Relaxed structures from a DFT study of an O vacancy near the interface of amorphous HfO2 on amorphous InGaZn4O7

They can include metastable forms and reference structures, such as a clean host or a free molecule. Learned potentials proposed many of the starting structures, and made any amorphous part.

A periodic cell (Ga11Hf40In11O156Zn44), relaxed in r2SCAN:
262
Lattice="11 0 0 0 11 0 0 0 26.5684" pbc="T T T"
O 3.138 6.738 0.588
O 0.046 7.153 0.574
In 1.42 2.559 0.862
O 6.468 8.873 0.932
O 9.652 9.461 0.852
Zn 0.078 10.808 1.024
Zn 7.294 7.077 1.148
O 6.13 5.518 1.266
O 1.855 9.942 1.293
O 1.506 4.568 1.424
O 5.113 10.95 1.448
Zn 5.872 1.764 1.512
Zn 2.635 8.3 1.734
In 7.907 10.367 1.65
O 10.805 1.595 1.969
Zn 4.418 5.992 2.001
Zn 3.265 0.07 2.111
Zn 10.149 7.896 2.209
O 7.745 1.368 2.259
O 2.572 1.84 2.466
O 5.296 3.271 2.497
O 8.833 4.101 2.644
Zn 6.859 4.348 2.698
O 8.392 7.257 2.74
Zn 5.413 9.171 2.703
Ga 9.221 2.331 2.758
O 4.156 7.78 2.865
Zn 1.425 5.187 3.226
O 3.426 5.408 3.601
O 0.074 6.527 3.61
O 7.001 9.938 3.597
Zn 0.92 1.846 3.71
In 3.685 3.214 3.754
O 10.232 9.181 3.884
O 4.005 10.523 3.93
In 8.983 5.716 4.109
Zn 5.779 0.295 4.407
O 1.642 3.548 4.386
O 9.918 1.868 4.481
O 2.152 8.364 4.467
O 7.029 4.899 4.589
Zn 8.213 8.789 4.615
Ga 3.545 6.978 4.689
Zn 10.153 10.942 4.728
Ga 0.371 7.963 4.76
O 5.013 2.075 5.007
O 1.272 0.3 5.059
Ga 2.735 10.022 5.132
Zn 6.366 3.375 5.503
O 8.259 7.194 5.664
O 5.053 7.408 5.65
O 10.031 4.974 5.833
Zn 1.026 4.704 5.899
Zn 9.559 3.075 6.093
Zn 6.501 6.153 6.104
O 8.867 10.337 6.073
O 2.404 6.117 6.209
O 5.993 10.855 6.371
Ga 1.183 1.361 6.62
O 0.101 7.934 6.566
O 7.768 2.416 6.709
Zn 5.351 8.986 6.727
Zn 4.676 1.34 6.773
O 3.273 9.473 6.845
Ga 7.689 0.501 6.915
O 0.464 3.015 6.902
O 5.342 4.516 6.877
In 9.46 6.573 7.324
O 2.849 1.12 7.374
Zn 10.224 9.571 7.376
Zn 3.691 5.284 7.49
Zn 1.983 7.683 7.555
O 0.051 0.343 7.671
O 7.636 5.527 7.954
O 6.35 8.343 8.318
In 6.601 3.651 8.414
Ga 2.673 10.473 8.446
O 5.22 2.031 8.513
O 7.708 0.277 8.73
Zn 0.637 3.894 8.701
O 10.709 5.594 8.729
O 9.413 8.4 8.749
O 3.461 6.914 8.826
O 1.434 9.132 8.815
O 2.601 4.16 8.876
Zn 3.313 2.374 9.211
Ga 0.235 0.946 9.417
Zn 4.638 8.362 9.402
Zn 5.763 0.534 9.592
In 6.738 6.46 9.588
O 4.198 10.258 9.579
O 2.041 0.797 9.813
O 10.67 2.617 9.811
In 7.716 9.35 9.779
O 5.334 4.914 10.042
In 10.946 8.956 10.31
Zn 8.28 1.377 10.404
O 7.37 3.136 10.426
In 3.279 5.527 10.442
O 10.112 10.902 10.382
Ga 10.295 5.931 10.463
O 6.05 8.018 10.829
O 8.438 6.143 10.88
O 6.919 0.002 11.086
O 4.056 2.123 11.056
O 0.552 7.127 11.089
Zn 5.568 3.372 11.353
In 3.341 0.01 11.51
O 8.944 8.889 11.506
Zn 8.422 4.287 11.63
O 10.421 4.573 11.736
Zn 10.778 2.644 11.762
O 1.601 9.825 11.944
O 2.28 4.622 12.096
O 3.716 6.894 12.13
Zn 2.078 7.978 12.165
Zn 9.41 10.652 12.232
O 9.092 1.622 12.292
Zn 2.735 2.698 12.401
Zn 8.302 7.397 12.526
Ga 5.181 7.97 12.514
O 4.71 9.754 12.6
Zn 6.385 10.799 12.924
O 1.013 1.857 13.002
Zn 0.595 5.47 13.051
O 5.154 4.025 13.181
O 6.536 7.063 13.415
O 3.712 0.965 13.473
O 8.2 4.141 13.579
Zn 3.508 5.168 13.598
Zn 1.059 10.898 13.678
O 6.551 1.628 13.79
Ga 8.274 2.303 13.84
O 1.386 7.159 13.786
O 9.534 6.711 13.895
O 10.212 10.018 13.885
Zn 6.494 5.118 13.957
Zn 10.746 8.164 14.295
O 7.144 9.616 14.3
O 2.962 3.245 14.415
Zn 4.083 10.289 14.593
Hf 4.812 2.259 14.664
O 10.955 4.317 14.658
O 4.504 8.249 14.78
O 2.18 9.782 14.915
Hf 1.145 2.729 14.991
O 9.313 1.567 15.178
Hf 9.291 5.293 15.329
O 3.116 5.796 15.443
Hf 2.572 7.753 15.415
Hf 8.733 10.368 15.352
Hf 6.495 7.873 15.507
O 7.262 5.926 15.609
O 0.959 0.91 15.653
O 4.771 0.713 16.025
O 5.118 3.785 16.05
O 8.457 8.386 16.114
O 0.627 8.017 16.158
O 8.219 3.805 16.255
O 7.535 0.503 16.539
O 10.207 10.061 16.653
O 1.858 3.337 16.837
Hf 1.286 10.297 16.864
O 5.381 6.563 17.038
O 5.881 9.109 17.022
Hf 3.419 4.648 17.09
O 9.827 6.06 17.133
Hf 8.757 2.092 17.194
O 2.885 8.759 17.219
Hf 6.612 4.744 17.368
Hf 10.052 8.073 17.428
Hf 5.848 0.077 17.645
O 1.948 0.688 18.115
O 10.271 3.542 18.083
Hf 4.47 7.934 18.186
O 10.154 1.065 18.318
O 7.255 2.855 18.317
O 2.988 6.208 18.348
Hf 0.928 2.309 18.52
O 4.901 4.272 18.513
O 0.296 9.394 18.659
O 7.7 5.801 18.763
O 7.5 0.263 19.002
O 8.748 8.638 18.953
O 4.711 9.883 18.955
O 5.084 1.489 19.197
Hf 9.58 5.12 19.187
O 2.316 3.769 19.275
O 0.313 6.836 19.399
Hf 9.369 10.607 19.551
O 5.673 7.47 19.855
Hf 4.206 3.217 20.079
Hf 1.885 5.659 20.084
Hf 7.227 2.007 20.251
O 8.651 3.63 20.394
Hf 7.682 7.699 20.354
Hf 1.045 8.731 20.368
O 0.624 1.974 20.539
Hf 4.323 10.959 20.531
O 2.77 7.571 20.637
O 2.38 10.283 20.559
O 8.973 1.11 20.848
O 10.942 4.651 20.769
O 8.98 6.389 20.985
O 5.911 3.366 21.134
O 10.867 10.311 21.068
O 3.328 1.647 21.195
O 3.608 4.992 21.191
O 8.347 9.51 21.308
O 6.175 0.521 21.365
Hf 10.005 2.715 21.58
Hf 4.717 7.397 21.66
Hf 1.581 0.683 21.834
O 4.704 9.472 21.917
O 10.937 7.961 22.111
O 1.417 5.927 22.342
O 6.679 8.06 22.304
Hf 10.268 5.846 22.458
O 5.845 5.87 22.528
Hf 6.613 10.147 22.646
O 7.886 2.519 22.72
Hf 9.922 9.849 22.88
O 10.854 1.12 22.971
O 1.785 3.256 23.003
Hf 6.566 4.05 22.995
O 1.622 9.708 23.012
Hf 3.016 4.683 23.129
O 10.326 3.904 23.232
O 3.562 7.118 23.305
O 8.318 5.485 23.506
Hf 1.552 7.708 23.473
O 8.328 10.892 23.547
O 4.661 3.434 23.633
O 2.367 0.959 23.801
O 8.788 8.307 23.878
Hf 7.133 7.026 24.115
O 5.805 0.429 24.201
Hf 0.588 2.437 24.491
O 0.027 6.712 24.531
Hf 7.82 1.503 24.678
Hf 4.046 1.861 24.841
O 10.852 9.588 24.772
Zn 9.194 4.128 24.938
O 2.593 5.609 24.917
O 5.572 8.548 24.894
O 7.248 3.542 25.001
Hf 1.869 10.402 25.039
O 9.593 2.078 25.147
O 5.615 5.878 25.13
O 2.39 8.421 25.229
Hf 4.054 7.104 25.346
O 2.466 2.846 25.627
Hf 9.844 8.077 25.704
O 3.723 10.944 25.74
O 0.066 4.102 25.775
O 0.832 0.871 26.042
O 8.161 7.002 25.957
Hf 5.634 10.255 26.081
O 7.387 0.229 26.271
O 5.241 2.415 26.312
Zn 5.947 4.279 26.308
Hf 1.167 5.681 26.377

A periodic cell (Ga11Hf40In11O156Zn44, charge +2), relaxed in r2SCAN:
262
Lattice="11 0 0 0 11 0 0 0 26.5684" pbc="T T T"
O 3.156 6.754 0.599
O 0.072 7.174 0.603
In 1.41 2.57 0.848
O 6.466 8.87 0.94
O 9.647 9.473 0.888
Zn 0.083 10.807 1.004
Zn 7.301 7.078 1.148
O 6.141 5.512 1.299
O 1.517 4.572 1.434
O 1.837 9.951 1.393
Zn 5.893 1.768 1.494
O 5.124 10.953 1.472
In 7.888 10.373 1.641
Zn 2.627 8.299 1.699
O 10.813 1.597 1.987
Zn 4.429 6.019 2.002
Zn 3.272 0.085 2.106
Zn 10.152 7.902 2.211
O 7.755 1.359 2.303
O 2.575 1.858 2.462
O 5.344 3.241 2.552
O 8.852 4.092 2.684
Zn 6.881 4.355 2.711
Zn 5.404 9.176 2.682
Ga 9.235 2.322 2.772
O 8.4 7.258 2.765
O 4.14 7.794 2.891
Zn 1.44 5.188 3.225
O 3.442 5.412 3.614
O 0.088 6.514 3.642
O 6.997 9.931 3.602
Zn 0.936 1.848 3.704
In 3.691 3.218 3.731
O 10.235 9.176 3.913
O 3.998 10.541 3.944
In 8.993 5.717 4.124
Zn 5.772 0.287 4.401
O 1.667 3.544 4.405
O 9.937 1.86 4.5
O 2.152 8.364 4.521
O 7.043 4.894 4.615
Zn 8.211 8.772 4.593
Ga 3.551 6.993 4.689
Zn 10.157 10.937 4.745
Ga 0.372 7.957 4.778
O 4.996 2.073 5.02
O 1.278 0.308 5.068
Ga 2.737 10.03 5.139
Zn 6.347 3.372 5.493
O 8.259 7.196 5.676
O 5.043 7.402 5.684
O 10.028 4.969 5.847
Zn 1.024 4.704 5.906
Zn 9.554 3.072 6.098
Zn 6.501 6.153 6.111
O 8.865 10.348 6.083
O 2.394 6.113 6.222
O 5.998 10.856 6.365
Ga 1.177 1.365 6.626
O 0.086 7.929 6.58
O 7.76 2.416 6.701
Zn 5.349 8.99 6.747
Zn 4.671 1.321 6.774
Ga 7.685 0.502 6.927
O 0.463 3.017 6.903
O 5.329 4.511 6.873
O 3.288 9.499 6.851
In 9.448 6.578 7.337
O 2.844 1.135 7.376
Zn 10.216 9.572 7.394
Zn 3.695 5.303 7.498
Zn 1.972 7.68 7.565
O 0.04 0.349 7.666
O 7.61 5.534 7.962
O 6.342 8.35 8.333
In 6.565 3.671 8.425
Ga 2.668 10.478 8.449
O 5.224 2.03 8.498
O 7.7 0.281 8.735
Zn 0.636 3.893 8.711
O 10.694 5.584 8.719
O 9.396 8.393 8.748
O 3.463 6.922 8.828
O 1.416 9.143 8.792
O 2.6 4.167 8.871
Zn 3.307 2.377 9.209
Ga 0.227 0.942 9.418
Zn 4.635 8.366 9.444
Zn 5.744 0.56 9.623
In 6.742 6.473 9.61
O 4.191 10.262 9.574
O 2.034 0.798 9.805
O 10.67 2.614 9.803
In 7.711 9.359 9.795
O 5.335 4.913 10.014
In 10.951 8.959 10.322
Zn 8.272 1.373 10.413
O 7.366 3.139 10.399
In 3.279 5.532 10.446
O 10.099 10.892 10.365
Ga 10.297 5.931 10.459
O 6.056 8.018 10.846
O 8.443 6.137 10.868
O 4.075 2.111 11.027
O 0.57 7.121 11.048
O 6.909 0 11.084
Zn 5.573 3.374 11.358
In 3.326 0.003 11.515
O 8.95 8.883 11.496
Zn 8.427 4.283 11.626
O 10.429 4.568 11.716
Zn 10.782 2.642 11.763
O 1.584 9.811 11.91
O 2.295 4.606 12.076
O 3.717 6.91 12.079
Zn 2.076 7.974 12.168
Zn 9.422 10.649 12.235
O 9.09 1.618 12.275
Zn 2.751 2.68 12.398
Zn 8.309 7.4 12.539
Ga 5.171 7.966 12.564
O 4.71 9.757 12.576
Zn 6.382 10.794 12.931
O 1.022 1.842 12.977
Zn 0.58 5.457 13.061
O 5.15 4.026 13.16
O 3.712 0.965 13.444
O 6.553 7.039 13.404
O 8.195 4.125 13.554
Zn 3.494 5.138 13.609
Zn 1.054 10.89 13.687
O 6.55 1.627 13.769
Ga 8.278 2.292 13.841
O 1.397 7.132 13.77
O 9.557 6.687 13.874
O 10.22 9.995 13.87
Zn 6.496 5.1 13.961
Zn 10.758 8.145 14.307
O 7.163 9.597 14.274
O 2.962 3.23 14.401
O 10.95 4.293 14.638
Zn 4.084 10.281 14.584
Hf 4.815 2.248 14.663
O 4.522 8.217 14.711
O 2.192 9.751 14.882
Hf 1.148 2.711 14.986
O 9.326 1.544 15.159
Hf 9.3 5.283 15.334
Hf 8.745 10.347 15.348
O 3.121 5.776 15.437
Hf 2.585 7.733 15.406
Hf 6.51 7.854 15.506
O 0.981 0.879 15.62
O 7.275 5.909 15.601
O 4.772 0.693 16
O 5.119 3.774 16.033
O 0.645 7.987 16.15
O 8.468 8.367 16.108
O 8.227 3.783 16.228
O 7.542 0.486 16.524
O 10.232 10.037 16.633
O 1.854 3.321 16.823
Hf 1.308 10.283 16.858
O 5.392 6.562 17.021
O 5.878 9.102 16.998
Hf 3.416 4.633 17.096
O 9.84 6.047 17.129
Hf 8.764 2.076 17.182
O 2.911 8.753 17.191
Hf 6.62 4.727 17.36
Hf 10.073 8.06 17.43
Hf 5.854 0.066 17.636
O 1.952 0.685 18.1
O 10.27 3.527 18.077
Hf 4.483 7.923 18.184
O 10.161 1.048 18.304
O 7.262 2.843 18.3
O 2.998 6.207 18.339
Hf 0.929 2.302 18.519
O 4.908 4.26 18.501
O 0.323 9.383 18.648
O 7.706 5.78 18.745
O 4.725 9.874 18.949
O 7.504 0.251 18.991
O 8.767 8.633 18.953
O 5.095 1.482 19.191
Hf 9.579 5.106 19.183
O 2.326 3.771 19.255
O 0.321 6.832 19.398
Hf 9.376 10.604 19.548
O 5.687 7.461 19.856
Hf 4.211 3.212 20.076
Hf 1.895 5.66 20.077
Hf 7.227 1.996 20.234
O 8.649 3.62 20.391
Hf 7.693 7.705 20.357
Hf 1.053 8.727 20.366
O 0.622 1.971 20.537
Hf 4.332 10.953 20.524
O 2.779 7.565 20.634
O 2.387 10.279 20.559
O 8.972 1.103 20.843
O 10.942 4.647 20.772
O 8.98 6.38 20.978
O 5.919 3.356 21.132
O 10.87 10.303 21.064
O 3.331 1.644 21.181
O 3.615 4.988 21.189
O 8.35 9.508 21.314
O 6.18 0.518 21.368
Hf 9.999 2.708 21.582
Hf 4.727 7.393 21.66
Hf 1.587 0.684 21.823
O 4.712 9.466 21.915
O 10.938 7.952 22.122
O 1.423 5.927 22.349
O 6.689 8.052 22.31
Hf 10.276 5.839 22.442
O 5.843 5.865 22.56
Hf 6.615 10.141 22.648
O 7.912 2.514 22.733
Hf 9.93 9.845 22.88
O 10.864 1.115 22.975
O 1.8 3.26 23.002
Hf 6.575 4.039 22.985
O 1.608 9.707 23.011
Hf 3.028 4.689 23.129
O 10.341 3.899 23.239
O 3.568 7.126 23.308
O 8.33 5.48 23.509
Hf 1.556 7.705 23.477
O 4.671 3.438 23.642
O 8.328 10.876 23.563
O 2.388 0.961 23.793
O 8.808 8.295 23.889
Hf 7.149 7.019 24.118
O 5.803 0.439 24.219
Hf 0.593 2.45 24.479
O 0.047 6.716 24.566
Hf 7.839 1.504 24.674
Hf 4.048 1.874 24.849
O 10.85 9.605 24.794
Zn 9.195 4.128 24.934
O 2.604 5.62 24.927
O 5.58 8.568 24.889
O 7.244 3.537 25.003
Hf 1.867 10.413 25.015
O 9.605 2.081 25.16
O 5.63 5.907 25.172
O 2.397 8.44 25.237
Hf 4.062 7.122 25.341
O 2.46 2.857 25.621
Hf 9.858 8.079 25.708
O 0.068 4.104 25.795
O 3.714 10.956 25.772
O 8.178 7.003 25.975
O 0.847 0.873 26.058
Hf 5.623 10.266 26.067
O 7.371 0.259 26.297
O 5.215 2.446 26.343
Zn 5.947 4.293 26.3
Hf 1.168 5.687 26.371

A periodic cell (Ga11Hf40In11O156Zn44, charge +2), relaxed in HSE06:
262
Lattice="11 0 0 0 11 0 0 0 26.5684" pbc="T T T"
O 3.147 6.752 0.59
O 0.058 7.16 0.604
In 1.421 2.557 0.849
O 6.469 8.864 0.938
O 9.639 9.466 0.899
Zn 0.083 10.803 1.006
Zn 7.298 7.062 1.149
O 6.128 5.5 1.307
O 1.501 4.557 1.418
O 1.833 9.947 1.408
Zn 5.895 1.751 1.48
O 5.11 10.937 1.465
In 7.877 10.364 1.628
Zn 2.617 8.29 1.689
O 10.825 1.601 1.984
Zn 4.417 6.028 2.002
Zn 3.265 0.083 2.123
Zn 10.144 7.883 2.221
O 7.776 1.341 2.276
O 2.577 1.862 2.462
O 5.351 3.207 2.566
O 8.844 4.075 2.7
Zn 6.87 4.346 2.721
Zn 5.402 9.169 2.675
Ga 9.241 2.31 2.761
O 8.398 7.23 2.777
O 4.123 7.797 2.892
Zn 1.442 5.17 3.211
O 3.442 5.403 3.613
O 6.995 9.922 3.594
Zn 0.937 1.846 3.71
In 3.697 3.209 3.727
O 0.087 6.494 3.658
O 10.234 9.154 3.93
O 3.982 10.534 3.959
In 8.989 5.692 4.133
Zn 5.753 0.263 4.423
O 1.681 3.538 4.401
O 9.938 1.846 4.487
O 7.043 4.876 4.624
O 2.144 8.348 4.551
Zn 8.212 8.736 4.562
Ga 3.543 6.98 4.694
Ga 0.366 7.932 4.793
Zn 10.151 10.924 4.754
O 4.981 2.079 5.033
O 1.276 0.302 5.08
Ga 2.726 10.016 5.152
Zn 6.345 3.362 5.523
O 8.261 7.174 5.681
O 5.035 7.395 5.679
O 10.02 4.951 5.849
Zn 1.02 4.682 5.901
Zn 9.554 3.05 6.095
Zn 6.493 6.144 6.103
O 8.858 10.355 6.091
O 2.392 6.092 6.226
O 5.989 10.852 6.377
Ga 1.177 1.344 6.644
O 0.072 7.908 6.59
O 7.759 2.399 6.71
Zn 4.662 1.322 6.785
Zn 5.331 8.975 6.768
Ga 7.674 0.493 6.938
O 0.465 2.996 6.907
O 5.335 4.511 6.899
O 3.278 9.497 6.864
In 9.438 6.554 7.339
O 2.839 1.117 7.391
Zn 10.187 9.556 7.388
Zn 3.687 5.297 7.518
Zn 1.967 7.666 7.578
O 0.054 0.321 7.681
O 7.61 5.523 7.992
In 6.55 3.676 8.45
O 6.322 8.337 8.357
O 5.225 2.031 8.51
Ga 2.66 10.463 8.468
O 7.687 0.257 8.742
Zn 0.628 3.884 8.719
O 10.675 5.573 8.729
O 9.373 8.382 8.749
O 3.457 6.903 8.839
O 1.417 9.125 8.815
O 2.596 4.159 8.903
Zn 3.303 2.364 9.224
Ga 0.234 0.921 9.428
Zn 4.623 8.346 9.484
Zn 5.733 0.537 9.615
In 6.743 6.468 9.622
O 4.18 10.247 9.594
O 2.035 0.783 9.814
O 10.684 2.59 9.811
In 7.693 9.349 9.804
O 5.339 4.916 10.033
In 10.917 8.944 10.296
Zn 8.251 1.362 10.426
O 7.353 3.132 10.407
O 10.106 10.876 10.372
In 3.291 5.526 10.461
Ga 10.28 5.927 10.464
O 8.433 6.123 10.877
O 6.078 8.01 10.857
O 4.062 2.098 11.045
O 0.522 7.137 11.058
O 6.901 10.992 11.084
Zn 5.557 3.36 11.372
O 8.934 8.877 11.488
In 3.324 10.994 11.532
Zn 8.431 4.272 11.629
O 10.433 4.563 11.711
Zn 10.769 2.63 11.768
O 1.587 9.836 11.938
O 3.701 6.981 11.992
O 2.319 4.622 12.104
Zn 2.043 7.984 12.161
Zn 9.428 10.631 12.235
O 9.08 1.608 12.281
Zn 2.745 2.679 12.415
Zn 8.299 7.395 12.542
Ga 5.161 7.968 12.559
O 4.709 9.757 12.59
Zn 6.372 10.796 12.935
O 1.016 1.852 12.99
Zn 0.566 5.455 13.073
O 5.143 4.019 13.181
O 6.532 7.04 13.41
O 3.716 0.959 13.455
O 8.188 4.114 13.557
Zn 3.477 5.082 13.671
Zn 1.047 10.881 13.7
O 6.543 1.624 13.781
Ga 8.268 2.285 13.843
O 1.395 7.134 13.773
O 9.546 6.679 13.886
O 10.202 9.989 13.881
Zn 6.499 5.099 13.961
Zn 10.749 8.136 14.317
O 7.158 9.598 14.284
O 2.951 3.204 14.427
O 10.937 4.287 14.649
Zn 4.07 10.272 14.598
Hf 4.809 2.236 14.679
O 4.504 8.2 14.716
O 2.184 9.747 14.912
Hf 1.127 2.698 14.995
O 9.303 1.544 15.169
Hf 9.287 5.279 15.347
Hf 2.571 7.727 15.416
Hf 8.734 10.343 15.361
O 3.092 5.767 15.47
Hf 6.498 7.853 15.506
O 0.958 0.87 15.624
O 7.267 5.908 15.605
O 4.771 0.687 16.011
O 5.096 3.769 16.05
O 8.459 8.365 16.111
O 8.208 3.786 16.239
O 0.631 7.987 16.157
O 7.537 0.481 16.541
O 10.218 10.029 16.644
O 1.827 3.31 16.829
Hf 1.291 10.273 16.866
O 5.393 6.56 17.026
O 5.865 9.098 16.997
Hf 3.393 4.614 17.124
O 9.83 6.045 17.143
Hf 8.752 2.078 17.189
O 2.9 8.735 17.203
Hf 6.599 4.724 17.363
Hf 10.056 8.059 17.434
Hf 5.849 0.059 17.644
O 1.929 0.68 18.101
O 10.252 3.515 18.074
Hf 4.483 7.92 18.182
O 10.141 1.045 18.313
O 7.249 2.835 18.304
O 2.998 6.2 18.357
Hf 0.911 2.294 18.522
O 4.895 4.248 18.51
O 0.304 9.376 18.653
O 7.69 5.773 18.754
O 7.49 0.241 19.003
O 8.755 8.626 18.959
O 4.722 9.865 18.953
O 5.084 1.47 19.197
O 2.324 3.767 19.237
Hf 9.552 5.085 19.191
O 0.335 6.841 19.425
Hf 9.363 10.596 19.554
O 5.676 7.46 19.867
Hf 4.198 3.201 20.082
Hf 1.893 5.657 20.08
Hf 7.212 1.983 20.236
O 8.638 3.604 20.392
Hf 7.684 7.692 20.356
Hf 1.042 8.715 20.369
O 0.61 1.964 20.54
Hf 4.323 10.944 20.526
O 2.381 10.266 20.569
O 2.767 7.554 20.66
O 8.958 1.094 20.846
O 10.928 4.638 20.764
O 8.975 6.369 20.969
O 5.907 3.346 21.133
O 10.857 10.289 21.067
O 3.317 1.63 21.175
O 3.591 4.957 21.194
O 8.341 9.496 21.317
O 6.164 0.51 21.37
Hf 9.986 2.691 21.584
Hf 4.721 7.398 21.669
Hf 1.573 0.673 21.821
O 4.713 9.46 21.919
O 10.928 7.941 22.13
O 6.685 8.043 22.313
Hf 10.27 5.824 22.43
O 1.407 5.915 22.354
O 5.829 5.862 22.567
Hf 6.617 10.133 22.64
O 7.893 2.505 22.732
Hf 9.923 9.827 22.885
O 10.858 1.112 22.973
O 1.787 3.252 23.019
Hf 6.56 4.034 22.98
O 1.582 9.699 23.012
Hf 3.012 4.68 23.133
O 10.326 3.891 23.227
O 3.553 7.109 23.307
O 8.318 5.478 23.5
Hf 1.544 7.694 23.476
O 4.656 3.434 23.642
O 8.322 10.865 23.562
O 2.385 0.948 23.783
O 8.797 8.294 23.9
Hf 7.142 7.011 24.124
O 5.802 0.428 24.218
Hf 0.578 2.442 24.485
O 0.043 6.715 24.572
Hf 7.825 1.495 24.664
Hf 4.036 1.864 24.844
O 10.845 9.593 24.798
Zn 9.18 4.116 24.92
O 2.592 5.615 24.928
O 5.569 8.557 24.895
O 7.23 3.528 24.99
Hf 1.86 10.408 25.004
O 9.589 2.079 25.153
O 5.622 5.909 25.176
O 2.395 8.439 25.224
Hf 4.049 7.114 25.334
O 2.45 2.84 25.625
Hf 9.852 8.072 25.712
O 0.057 4.099 25.781
O 3.709 10.948 25.756
O 8.177 6.99 25.975
O 0.841 0.867 26.051
Hf 5.616 10.259 26.064
O 7.358 0.25 26.291
O 5.205 2.437 26.335
Zn 5.935 4.287 26.292
Hf 1.15 5.675 26.361
